Relaxed structures: Fm-3m SrO(100) on R3c BiAlO3(11-20)

6 cells of SrO(100) on 2 of BiAlO3(11-20), with [011] along [2-201]; the film is strained by +4.3% and −1.4% in the plane and −0.6% along its normal. The learned potential PET-MAD placed the film on the substrate, for up to three pairs of terminations. DFT then relaxed up to 6 Å on each side of the interface, with the rest of the substrate held and the rest of the film rigid, and the same atoms of each slab alone.

The interface (28 Al, 28 Bi, 126 O and 42 Sr atoms), relaxed in r2SCAN+rVV10:
224
Lattice="0.0728 7.5934 0 -10.7756 0 0 0 0 50.4" pbc="T T F"
O -8.687 2.393 6.937
O -3.3 2.393 6.937
O -9.256 5.845 7.118
O -3.868 5.845 7.118
Bi -9.886 3.89 7.727
Bi -4.498 3.89 7.727
O -7.458 0.109 7.792
O -2.07 0.109 7.792
Bi -10.605 0.002 8.175
Bi -5.217 0.002 8.175
Al -7.76 1.836 8.323
Al -2.372 1.836 8.323
Al -7.878 6.042 8.373
Al -2.491 6.042 8.373
O -7.944 4.226 8.639
O -2.556 4.226 8.639
O -6.248 1.928 9.317
O -0.86 1.928 9.317
O -6.259 6.167 9.44
O -0.872 6.167 9.44
O -9.077 6.447 9.646
O -3.689 6.447 9.646
O -8.953 1.906 9.691
O -3.565 1.906 9.691
O -10.22 4.067 10.635
O -4.832 4.067 10.635
Al -10.52 2.152 10.807
Al -5.133 2.152 10.807
Bi -8.012 3.925 10.939
Bi -2.624 3.925 10.939
Al -10.436 5.932 10.891
Al -5.048 5.932 10.891
Bi -8.094 0.223 11.076
Bi -2.706 0.223 11.076
O -10.375 0.295 11.242
O -4.987 0.295 11.242
O -8.861 5.855 12.13
O -3.473 5.855 12.13
O -6.376 2.397 12.183
O -0.988 2.397 12.183
O -9.05 2.326 12.282
O -3.662 2.326 12.282
O -6.157 5.865 12.409
O -0.769 5.865 12.409
O -7.623 0.262 13.384
O -2.235 0.262 13.384
Bi -10.713 0.044 13.598
Bi -5.325 0.044 13.598
Al -7.752 2.116 13.598
Al -2.364 2.116 13.598
Bi -10.676 3.841 13.598
Bi -5.289 3.841 13.598
Al -7.716 5.913 13.598
Al -2.328 5.913 13.598
O -7.587 4.058 13.812
O -2.199 4.058 13.812
O -6.194 2.068 14.786
O -0.806 2.068 14.786
O -9.063 6.168 14.871
O -3.676 6.168 14.871
O -6.37 6.168 15
O -0.982 6.168 15
O -8.887 2.068 15.085
O -3.5 2.068 15.085
O -10.28 4.058 16.059
O -4.893 4.058 16.059
Bi -8.019 0.044 16.273
Bi -2.631 0.044 16.273
Al -10.446 2.116 16.273
Al -5.058 2.116 16.273
Bi -7.983 3.841 16.273
Bi -2.595 3.841 16.273
Al -10.41 5.913 16.273
Al -5.022 5.913 16.273
O -10.317 0.262 16.487
O -4.929 0.262 16.487
O -6.406 2.372 17.547
O -1.018 2.372 17.547
O -8.851 5.865 17.462
O -3.463 5.865 17.462
O -9.1 2.372 17.676
O -3.712 2.372 17.676
O -6.157 5.865 17.76
O -0.769 5.865 17.76
O -7.623 0.262 18.735
O -2.235 0.262 18.735
Bi -10.713 0.044 18.949
Bi -5.325 0.044 18.949
Al -7.752 2.116 18.949
Al -2.364 2.116 18.949
Bi -10.676 3.841 18.949
Bi -5.289 3.841 18.949
Al -7.716 5.913 18.949
Al -2.328 5.913 18.949
O -7.587 4.058 19.163
O -2.199 4.058 19.163
O -6.242 2.091 20.183
O -0.857 2.102 20.203
O -3.692 5.988 20.187
O -9.063 6.058 20.225
O -3.593 2.218 20.328
O -8.961 2.152 20.377
O -0.973 6.141 20.363
O -6.366 6.155 20.355
Bi -8.041 3.96 21.505
Bi -2.624 3.964 21.457
Al -5.031 2.062 21.618
O -10.335 4.078 21.58
O -4.964 4.083 21.627
Al -5.014 6.02 21.628
Bi -8.081 0.142 21.672
Bi -2.632 0.152 21.73
O -10.274 0.26 21.729
O -4.821 0.259 21.653
Al -10.444 2.077 21.672
Al -10.431 6.005 21.676
O -3.412 5.814 22.733
O -3.566 2.374 22.844
O -8.834 5.798 22.793
O -8.998 2.401 22.935
O -6.157 2.206 23.079
O -0.861 2.314 23.114
O -0.732 5.82 23.225
O -6.018 5.938 23.201
O -7.87 0.261 23.938
O -2.397 0.251 23.948
Bi -10.692 4.015 24.043
Bi -5.176 4.023 23.967
Al -7.647 2.179 24.086
Al -7.584 5.914 24.092
Al -2.41 2.115 24.17
Al -2.348 5.962 24.178
O -7.344 4.056 24.312
O -2.025 4.047 24.568
Bi -4.7 0.264 25.488
O -3.388 6.151 25.636
O -3.413 1.94 25.658
O -7.926 1.953 25.84
O -7.934 6.143 25.832
Bi -9.161 0.276 25.888
O -5.041 0.256 27.646
Sr -3.185 2.247 28.04
Sr -6.901 2.316 28.03
Sr -6.883 5.792 28.025
Sr -3.166 5.856 28.034
O -8.771 0.258 28.061
O -5.093 4.055 28.245
O -1.416 0.264 28.304
Sr -10.511 2.256 28.279
O -1.421 4.06 28.33
Sr -10.485 5.863 28.268
O -8.691 4.055 28.385
O -6.829 6.016 30.65
Sr -8.677 0.259 30.684
Sr -5.09 0.259 30.684
Sr -1.536 0.258 30.704
O -6.869 2.094 30.652
O -3.316 2.143 30.696
O -10.457 2.163 30.718
Sr -5.056 4.057 30.676
O -10.421 5.952 30.716
O -3.279 5.968 30.692
Sr -8.626 4.056 30.756
Sr -1.509 4.057 30.763
O -8.69 0.259 33.255
O -5.099 0.259 33.255
O -1.507 0.259 33.255
Sr -10.468 2.157 33.255
Sr -6.876 2.157 33.255
Sr -3.284 2.157 33.255
O -8.654 4.056 33.255
O -5.062 4.056 33.255
O -1.47 4.056 33.255
Sr -10.432 5.954 33.255
Sr -6.84 5.954 33.255
Sr -3.248 5.954 33.255
Sr -8.69 0.259 35.814
Sr -5.099 0.259 35.814
Sr -1.507 0.259 35.814
O -10.468 2.157 35.814
O -6.876 2.157 35.814
O -3.284 2.157 35.814
Sr -8.654 4.056 35.814
Sr -5.062 4.056 35.814
Sr -1.47 4.056 35.814
O -10.432 5.954 35.814
O -6.84 5.954 35.814
O -3.248 5.954 35.814
O -8.69 0.259 38.372
O -5.099 0.259 38.372
O -1.507 0.259 38.372
Sr -10.468 2.157 38.372
Sr -6.876 2.157 38.372
Sr -3.284 2.157 38.372
O -8.654 4.056 38.372
O -5.062 4.056 38.372
O -1.47 4.056 38.372
Sr -10.432 5.954 38.372
Sr -6.84 5.954 38.372
Sr -3.248 5.954 38.372
Sr -8.689 0.261 40.931
Sr -5.097 0.261 40.931
Sr -1.505 0.261 40.931
O -10.471 2.156 40.934
O -6.88 2.156 40.934
O -3.288 2.156 40.934
Sr -8.652 4.058 40.931
Sr -5.06 4.058 40.931
Sr -1.468 4.058 40.931
O -10.435 5.953 40.934
O -6.843 5.953 40.934
O -3.251 5.953 40.934
O -8.693 0.253 43.392
O -5.101 0.253 43.392
O -1.51 0.253 43.392
O -8.657 4.049 43.392
O -5.065 4.049 43.392
O -1.473 4.049 43.392
Sr -10.469 2.157 43.455
Sr -6.878 2.157 43.455
Sr -3.286 2.157 43.455
Sr -10.433 5.954 43.455
Sr -6.841 5.954 43.455
Sr -3.249 5.954 43.455

The strained slab of Fm-3m SrO(100) alone (42 O and 42 Sr atoms), relaxed in r2SCAN+rVV10:
84
Lattice="0.0728 7.5934 0 -10.7756 0 0 0 0 28.8" pbc="T T F"
O -8.668 0.256 6.825
O -5.076 0.256 6.825
O -1.484 0.256 6.825
Sr -10.445 2.157 6.771
Sr -6.853 2.157 6.771
Sr -3.261 2.157 6.771
O -8.631 4.052 6.825
O -5.039 4.052 6.825
O -1.448 4.052 6.825
Sr -10.408 5.954 6.771
Sr -6.816 5.954 6.771
Sr -3.224 5.954 6.771
Sr -8.667 0.258 9.292
Sr -5.075 0.258 9.292
Sr -1.483 0.258 9.292
O -10.445 2.156 9.266
O -6.853 2.156 9.266
O -3.261 2.156 9.266
Sr -8.63 4.055 9.292
Sr -5.039 4.055 9.292
Sr -1.447 4.055 9.292
O -10.408 5.953 9.266
O -6.817 5.953 9.266
O -3.225 5.953 9.266
O -8.666 0.258 11.842
O -5.074 0.258 11.842
O -1.482 0.258 11.842
Sr -10.444 2.157 11.842
Sr -6.852 2.157 11.842
Sr -3.26 2.157 11.842
O -8.63 4.055 11.842
O -5.038 4.055 11.842
O -1.446 4.055 11.842
Sr -10.408 5.954 11.842
Sr -6.816 5.954 11.842
Sr -3.224 5.954 11.842
Sr -8.666 0.258 14.4
Sr -5.074 0.258 14.4
Sr -1.482 0.258 14.4
O -10.444 2.157 14.4
O -6.852 2.157 14.4
O -3.26 2.157 14.4
Sr -8.63 4.055 14.4
Sr -5.038 4.055 14.4
Sr -1.446 4.055 14.4
O -10.408 5.954 14.4
O -6.816 5.954 14.4
O -3.224 5.954 14.4
O -8.666 0.258 16.959
O -5.074 0.258 16.959
O -1.482 0.258 16.959
Sr -10.444 2.157 16.959
Sr -6.852 2.157 16.959
Sr -3.26 2.157 16.959
O -8.63 4.055 16.959
O -5.038 4.055 16.959
O -1.446 4.055 16.959
Sr -10.408 5.954 16.959
Sr -6.816 5.954 16.959
Sr -3.224 5.954 16.959
Sr -8.664 0.261 19.518
Sr -5.072 0.261 19.518
Sr -1.48 0.261 19.518
O -10.447 2.156 19.521
O -6.855 2.156 19.521
O -3.263 2.156 19.521
Sr -8.628 4.057 19.518
Sr -5.036 4.057 19.518
Sr -1.444 4.057 19.518
O -10.411 5.952 19.521
O -6.819 5.952 19.521
O -3.227 5.952 19.521
O -8.669 0.252 21.978
O -5.077 0.252 21.978
O -1.485 0.252 21.978
Sr -10.445 2.157 22.041
Sr -6.853 2.157 22.041
Sr -3.261 2.157 22.041
O -8.633 4.049 21.978
O -5.041 4.049 21.978
O -1.449 4.049 21.978
Sr -10.409 5.953 22.041
Sr -6.817 5.953 22.041
Sr -3.225 5.953 22.041

The interface (28 Al, 28 Bi, 126 O and 42 Sr atoms), relaxed in r2SCAN+rVV10:
224
Lattice="0.0728 7.5934 0 -10.7756 0 0 0 0 50.4" pbc="T T F"
O -6.6 2.322 6.953
O -1.212 2.322 6.953
O -6.362 5.783 7.117
O -0.974 5.783 7.117
Bi -5.538 3.905 7.85
Bi -0.15 3.905 7.85
Bi -5.542 0.099 8.028
Bi -0.154 0.099 8.028
O -7.725 0.223 8.016
O -2.337 0.223 8.016
Al -7.655 2.039 8.415
Al -2.267 2.039 8.415
Al -7.65 5.962 8.455
Al -2.262 5.962 8.455
O -7.6 4.07 8.56
O -2.212 4.07 8.56
O -6.21 1.868 9.494
O -0.823 1.868 9.494
O -9.107 6.189 9.473
O -3.719 6.189 9.473
O -8.938 2.037 9.67
O -3.55 2.037 9.67
O -6.343 6.305 9.68
O -0.955 6.305 9.68
O -10.29 4.061 10.681
O -4.903 4.061 10.681
Al -10.466 2.127 10.89
Al -5.079 2.127 10.89
Al -10.407 5.93 10.895
Al -5.02 5.93 10.895
Bi -8.056 0.138 10.984
Bi -2.668 0.138 10.984
Bi -8.051 3.9 10.98
Bi -2.663 3.9 10.98
O -10.279 0.266 11.228
O -4.892 0.266 11.228
O -8.844 5.84 12.102
O -3.456 5.84 12.102
O -6.387 2.368 12.214
O -0.999 2.368 12.214
O -9.074 2.361 12.3
O -3.686 2.361 12.3
O -6.157 5.865 12.41
O -0.769 5.865 12.41
O -7.623 0.262 13.384
O -2.235 0.262 13.384
Bi -10.713 0.044 13.598
Bi -5.325 0.044 13.598
Al -7.752 2.116 13.598
Al -2.364 2.116 13.598
Bi -10.676 3.841 13.598
Bi -5.289 3.841 13.598
Al -7.716 5.913 13.598
Al -2.328 5.913 13.598
O -7.587 4.058 13.812
O -2.199 4.058 13.812
O -6.194 2.068 14.787
O -0.806 2.068 14.787
O -9.063 6.168 14.871
O -3.676 6.168 14.871
O -6.37 6.168 15.001
O -0.982 6.168 15.001
O -8.887 2.068 15.085
O -3.5 2.068 15.085
O -10.28 4.058 16.06
O -4.893 4.058 16.06
Bi -8.019 0.044 16.274
Bi -2.631 0.044 16.274
Al -10.446 2.116 16.274
Al -5.058 2.116 16.274
Bi -7.983 3.841 16.274
Bi -2.595 3.841 16.274
Al -10.41 5.913 16.274
Al -5.022 5.913 16.274
O -10.317 0.262 16.488
O -4.929 0.262 16.488
O -6.406 2.372 17.547
O -1.018 2.372 17.547
O -8.851 5.865 17.463
O -3.463 5.865 17.463
O -9.1 2.372 17.677
O -3.712 2.372 17.677
O -6.157 5.865 17.761
O -0.769 5.865 17.761
O -7.623 0.262 18.736
O -2.235 0.262 18.736
Bi -10.713 0.044 18.95
Bi -5.325 0.044 18.95
Al -7.752 2.116 18.95
Al -2.364 2.116 18.95
Bi -10.676 3.841 18.95
Bi -5.289 3.841 18.95
Al -7.716 5.913 18.95
Al -2.328 5.913 18.95
O -7.587 4.058 19.163
O -2.199 4.058 19.163
O -6.209 2.072 20.149
O -0.801 2.097 20.162
O -3.652 6.143 20.215
O -9.034 6.045 20.257
O -0.954 6.133 20.349
O -6.357 6.164 20.338
O -3.503 2.054 20.411
O -8.913 2.162 20.427
O -4.857 4.062 21.301
Bi -2.676 3.945 21.537
Bi -8.056 0.096 21.649
Bi -2.708 0.138 21.603
Al -10.416 2.051 21.65
Al -5.058 2.101 21.633
Bi -7.98 3.952 21.561
Al -5.029 5.958 21.626
O -10.247 0.254 21.687
O -10.317 4.077 21.667
Al -10.414 6.019 21.671
O -4.917 0.26 21.777
O -3.51 5.808 22.775
O -6.324 2.502 22.92
O -8.825 5.851 22.861
O -0.871 2.271 23.02
O -9.026 2.352 23.04
O -3.741 2.415 22.98
O -6.132 5.604 23.039
O -0.699 5.869 23.19
O -2.37 0.267 23.946
O -7.665 0.235 23.989
Bi -10.671 3.991 23.955
Al -7.613 2.044 24.112
Al -2.363 2.186 24.062
Al -2.294 5.887 24.057
Al -7.519 5.997 24.135
O -2.136 4.051 24.259
Bi -5.47 3.977 24.36
O -7.624 4.082 24.563
Bi -5.258 0.217 25.479
O -6.507 1.965 25.596
O -6.471 6.138 25.662
Bi -1.02 0.21 25.841
O -2.153 1.953 25.84
O -2.25 6.175 25.835
O -4.987 0.251 27.637
Sr -6.818 2.214 28.026
Sr -3.105 2.294 28.036
Sr -6.795 5.847 28.044
Sr -3.089 5.767 28.048
O -1.296 0.229 28.056
Sr -10.274 2.222 28.221
O -4.912 4.026 28.228
Sr -10.238 5.841 28.236
O -8.611 0.238 28.284
O -8.551 4.026 28.313
O -1.274 4.041 28.364
O -3.143 2.077 30.646
Sr -8.515 0.238 30.687
Sr -4.952 0.236 30.68
Sr -1.362 0.235 30.662
O -10.325 2.134 30.691
O -6.69 2.116 30.677
Sr -8.471 4.027 30.739
Sr -4.922 4.027 30.667
Sr -1.333 4.032 30.737
O -10.285 5.929 30.694
O -6.652 5.949 30.681
O -3.105 5.988 30.65
O -8.534 0.235 33.238
O -4.943 0.235 33.238
O -1.351 0.235 33.238
Sr -10.312 2.133 33.238
Sr -6.72 2.133 33.238
Sr -3.128 2.133 33.238
O -8.498 4.032 33.238
O -4.906 4.032 33.238
O -1.314 4.032 33.238
Sr -10.276 5.93 33.238
Sr -6.684 5.93 33.238
Sr -3.092 5.93 33.238
Sr -8.534 0.235 35.797
Sr -4.943 0.235 35.797
Sr -1.351 0.235 35.797
O -10.312 2.133 35.797
O -6.72 2.133 35.797
O -3.128 2.133 35.797
Sr -8.498 4.032 35.797
Sr -4.906 4.032 35.797
Sr -1.314 4.032 35.797
O -10.276 5.93 35.797
O -6.684 5.93 35.797
O -3.092 5.93 35.797
O -8.534 0.235 38.355
O -4.943 0.235 38.355
O -1.351 0.235 38.355
Sr -10.312 2.133 38.355
Sr -6.72 2.133 38.355
Sr -3.128 2.133 38.355
O -8.498 4.032 38.355
O -4.906 4.032 38.355
O -1.314 4.032 38.355
Sr -10.276 5.93 38.355
Sr -6.684 5.93 38.355
Sr -3.092 5.93 38.355
Sr -8.533 0.237 40.914
Sr -4.941 0.237 40.914
Sr -1.349 0.237 40.914
O -10.315 2.132 40.917
O -6.724 2.132 40.917
O -3.132 2.132 40.917
Sr -8.496 4.034 40.914
Sr -4.904 4.034 40.914
Sr -1.312 4.034 40.914
O -10.279 5.929 40.917
O -6.687 5.929 40.917
O -3.095 5.929 40.917
O -8.537 0.228 43.375
O -4.946 0.228 43.375
O -1.354 0.228 43.375
Sr -10.313 2.133 43.438
Sr -6.721 2.133 43.438
Sr -3.13 2.133 43.438
O -8.501 4.025 43.375
O -4.909 4.025 43.375
O -1.317 4.025 43.375
Sr -10.277 5.93 43.438
Sr -6.685 5.93 43.438
Sr -3.093 5.93 43.438

The interface (28 Al, 28 Bi, 126 O and 42 Sr atoms), relaxed in r2SCAN+rVV10:
224
Lattice="0.0728 7.5934 0 -10.7756 0 0 0 0 50.4" pbc="T T F"
O -6.263 5.861 7.144
O -0.875 5.861 7.144
O -9.549 2.212 7.299
O -4.161 2.212 7.299
Bi -5.444 0.047 8.046
Bi -0.056 0.047 8.046
O -7.594 0.384 8.016
O -2.206 0.384 8.016
Al -8.064 2.104 8.338
Al -2.676 2.104 8.338
Bi -10.579 3.829 8.264
Bi -5.191 3.829 8.264
O -7.77 3.985 8.359
O -2.383 3.985 8.359
Al -7.569 5.832 8.385
Al -2.182 5.832 8.385
O -6.21 2.132 9.379
O -0.822 2.132 9.379
O -9.052 6.189 9.424
O -3.665 6.189 9.424
O -6.391 6.183 9.742
O -1.003 6.183 9.742
O -8.891 2.035 9.925
O -3.503 2.035 9.925
O -10.261 4.073 10.692
O -4.873 4.073 10.692
Bi -8.012 0.033 10.938
Bi -2.624 0.033 10.938
Al -10.481 2.102 10.929
Al -5.094 2.102 10.929
Al -10.412 5.932 10.94
Al -5.024 5.932 10.94
Bi -7.989 3.825 11.009
Bi -2.601 3.825 11.009
O -10.33 0.254 11.188
O -4.942 0.254 11.188
O -8.849 5.852 12.119
O -3.461 5.852 12.119
O -6.426 2.374 12.208
O -1.038 2.374 12.208
O -9.129 2.416 12.406
O -3.741 2.416 12.406
O -6.157 5.865 12.444
O -0.769 5.865 12.444
O -7.623 0.262 13.419
O -2.235 0.262 13.419
Bi -10.713 0.044 13.633
Bi -5.325 0.044 13.633
Al -7.752 2.116 13.633
Al -2.364 2.116 13.633
Bi -10.676 3.841 13.633
Bi -5.289 3.841 13.633
Al -7.716 5.913 13.633
Al -2.328 5.913 13.633
O -7.587 4.058 13.847
O -2.199 4.058 13.847
O -6.194 2.068 14.822
O -0.806 2.068 14.822
O -9.063 6.168 14.906
O -3.676 6.168 14.906
O -6.37 6.168 15.036
O -0.982 6.168 15.036
O -8.887 2.068 15.12
O -3.5 2.068 15.12
O -10.28 4.058 16.095
O -4.893 4.058 16.095
Bi -8.019 0.044 16.309
Bi -2.631 0.044 16.309
Al -10.446 2.116 16.309
Al -5.058 2.116 16.309
Bi -7.983 3.841 16.309
Bi -2.595 3.841 16.309
Al -10.41 5.913 16.309
Al -5.022 5.913 16.309
O -10.317 0.262 16.523
O -4.929 0.262 16.523
O -8.851 5.865 17.497
O -3.463 5.865 17.497
O -6.406 2.372 17.582
O -1.018 2.372 17.582
O -9.1 2.372 17.711
O -3.712 2.372 17.711
O -6.157 5.865 17.796
O -0.769 5.865 17.796
O -7.623 0.262 18.77
O -2.235 0.262 18.77
Bi -10.713 0.044 18.984
Bi -5.325 0.044 18.984
Al -7.752 2.116 18.984
Al -2.364 2.116 18.984
Bi -10.676 3.841 18.984
Bi -5.289 3.841 18.984
Al -7.716 5.913 18.984
Al -2.328 5.913 18.984
O -7.587 4.058 19.198
O -2.199 4.058 19.198
O -6.168 2.036 20.171
O -0.81 2.094 20.151
O -9.074 6.173 20.204
O -3.668 6.203 20.281
O -6.358 6.201 20.411
O -1.015 6.153 20.384
O -8.9 2.071 20.46
O -3.48 2.068 20.532
O -10.328 4.051 21.441
O -4.913 4.072 21.4
Bi -8.184 0.091 21.559
Bi -2.562 3.848 21.598
Bi -2.431 7.505 21.647
Al -10.513 2.112 21.746
Al -5.047 2.15 21.674
Bi -8.107 3.864 21.677
Al -5.053 5.902 21.685
O -10.377 0.259 21.763
Al -10.543 5.914 21.794
O -4.927 0.291 22.039
O -8.961 5.856 22.743
O -1.15 2.324 22.834
O -6.361 2.408 22.946
O -3.557 5.856 22.862
O -9.066 2.279 23.081
O -1.052 5.939 23.093
O -3.772 2.572 23.21
O -6.185 5.86 23.29
Al -2.325 2.028 24.074
Al -7.639 2.007 24.166
Al -7.954 5.914 24.177
O -7.711 0.165 24.281
Al -2.512 6.123 24.342
Bi -5.145 7.58 24.288
O -2.551 0.334 24.386
Bi -5.468 3.83 24.504
O -7.647 4.14 24.517
Bi -10.629 7.532 25.239
Bi 0.035 4.033 25.355
O -4.008 5.943 25.446
O -1.845 2.925 25.479
O -9.234 5.978 25.491
O -6.479 2.1 25.581
O -1.195 5.815 25.607
O -10.706 0.316 27.34
O -10.603 3.903 27.488
Sr -8.63 2.099 27.758
Sr -5.356 2.076 27.837
Sr -1.927 2.098 27.788
Sr -5.311 5.882 27.817
Sr -2.104 5.865 27.816
Sr -8.742 5.877 27.887
O -7.163 0.114 28.061
O -3.586 0.269 28.065
O -3.608 3.938 28.091
O -7.106 4.061 28.067
O -8.98 2.085 30.31
Sr -10.765 0.199 30.408
O -1.691 2.098 30.4
Sr -10.724 3.982 30.382
O -8.987 5.89 30.418
O -1.671 5.893 30.357
Sr -7.14 0.189 30.453
Sr -3.603 0.204 30.455
O -5.38 2.084 30.476
Sr -7.097 3.995 30.454
Sr -3.572 3.968 30.465
O -5.296 5.893 30.457
O -10.76 0.193 32.977
O -7.169 0.193 32.977
O -3.577 0.193 32.977
Sr -8.946 2.091 32.977
Sr -5.355 2.091 32.977
Sr -1.763 2.091 32.977
O -10.724 3.99 32.977
O -7.132 3.99 32.977
O -3.54 3.99 32.977
Sr -8.91 5.888 32.977
Sr -5.318 5.888 32.977
Sr -1.726 5.888 32.977
Sr -10.76 0.193 35.536
Sr -7.169 0.193 35.536
Sr -3.577 0.193 35.536
O -8.946 2.091 35.536
O -5.355 2.091 35.536
O -1.763 2.091 35.536
Sr -10.724 3.99 35.536
Sr -7.132 3.99 35.536
Sr -3.54 3.99 35.536
O -8.91 5.888 35.536
O -5.318 5.888 35.536
O -1.726 5.888 35.536
O -10.76 0.193 38.094
O -7.169 0.193 38.094
O -3.577 0.193 38.094
Sr -8.946 2.091 38.094
Sr -5.355 2.091 38.094
Sr -1.763 2.091 38.094
O -10.724 3.99 38.094
O -7.132 3.99 38.094
O -3.54 3.99 38.094
Sr -8.91 5.888 38.094
Sr -5.318 5.888 38.094
Sr -1.726 5.888 38.094
Sr -10.759 0.195 40.653
Sr -7.167 0.195 40.653
Sr -3.575 0.195 40.653
O -8.95 2.09 40.656
O -5.358 2.09 40.656
O -1.766 2.09 40.656
Sr -10.722 3.992 40.653
Sr -7.13 3.992 40.653
Sr -3.538 3.992 40.653
O -8.913 5.887 40.656
O -5.321 5.887 40.656
O -1.729 5.887 40.656
O -10.763 0.186 43.114
O -7.172 0.186 43.114
O -3.58 0.186 43.114
O -10.727 3.983 43.114
O -7.135 3.983 43.114
O -3.543 3.983 43.114
Sr -8.947 2.091 43.176
Sr -5.356 2.091 43.176
Sr -1.764 2.091 43.176
Sr -8.911 5.888 43.176
Sr -5.319 5.888 43.176
Sr -1.727 5.888 43.176
